Relaxed point defects in V2SiO7 (Pa-3)

Each is one defect in a periodic cell, named by the atoms that it adds and removes. Nearby atoms may have rearranged, and its site needn't be the most stable one. Unless it was free, the lattice is the bulk crystal's, which may come from another functional.

One interstitial Br atom (BrO56Si8V16, net moment 1 μB), relaxed in r2SCAN with the lattice free:
81
Lattice="-8.1314 -0.0002 -8.1259 0.036 8.1661 -8.1628 0.0028 -8.1323 -8.1292" pbc="T T T"
O -7.472 -0.292 -22.799
V -7.132 -1.035 -21.323
O -5.51 -0.793 -20.899
O -7.095 -3.551 -18.978
O -4.859 0.504 -18.875
O -7.871 4.552 -18.679
V -6.999 -2.951 -17.399
O -7.557 -1.357 -17.282
V -5.077 0.982 -17.269
V -7.288 4.939 -17.161
O -4.306 2.456 -16.97
O -5.435 -3.102 -16.775
O -6.699 0.953 -16.774
O -5.628 4.508 -16.832
O -7.723 6.474 -16.672
O -8.074 -3.916 -16.416
O -4.282 -0.225 -16.281
Si -3.997 4.064 -16.289
O -1.559 -0.598 -15.879
O -3.37 -2.689 -15.419
V -3.069 -1.026 -15.314
O -7.214 -0.675 -14.9
O -4.945 -4.519 -14.767
O -4.809 3.642 -14.786
O -3.17 -0.461 -13.741
V -7.055 -0.99 -13.251
O -4.538 1.49 -13.157
V -5.13 3.057 -13.247
O -7.596 5.466 -13.154
V -4.98 -4.985 -13.146
O -4.569 -6.62 -12.966
O -6.777 3.106 -12.861
O -7.674 -2.509 -12.828
O -5.428 -0.789 -12.761
O -6.459 -4.626 -12.407
O -8.045 0.195 -12.44
O -3.776 -3.988 -12.334
Si -3.937 0.094 -12.28
Si -8.108 4.031 -12.206
Si 0.029 4.077 -12.225
O -4.331 4.071 -12.077
O 0.006 -0.239 -11.994
O -1.644 4.638 -12.009
O -2.511 1.008 -11.83
O -0.301 2.48 -11.554
O -1.319 -3.199 -11.538
O -3.22 -1.31 -11.465
O -3.507 6.645 -11.444
V -2.946 -2.973 -11.173
V -0.955 0.987 -11.19
V -3.105 5.013 -11.246
O -4.743 0.682 -10.826
Br -5.598 -1.967 -10.388
O -3.232 -3.604 -9.612
O -3.169 4.52 -9.626
O -0.908 0.627 -9.53
V -5.026 1.02 -9.188
O -4.748 2.663 -8.943
O -6.57 0.578 -8.645
Si 0.004 -0.011 -8.159
O -3.843 0.188 -8.21
Si 0.029 8.145 -8.169
Si -4.046 4.06 -8.126
O -0.021 3.852 -7.929
O -0.495 -6.551 -7.653
O -1.414 -0.986 -7.663
O -2.675 3.076 -7.623
O -2.507 -4.657 -7.472
O -3.764 -2.481 -7.456
V -0.87 -4.97 -7.243
V -3.035 -0.986 -7.179
O -0.56 1.3 -7.131
V -1.11 2.899 -6.991
O -0.416 -4.655 -5.657
O -3.248 -0.49 -5.575
O -1.011 3.481 -5.402
Si -4.064 -0.011 -4.075
O -2.566 0.782 -3.554
V -0.943 0.987 -3.119
O -0.471 2.606 -3.108
O -0.623 0.25 -1.642
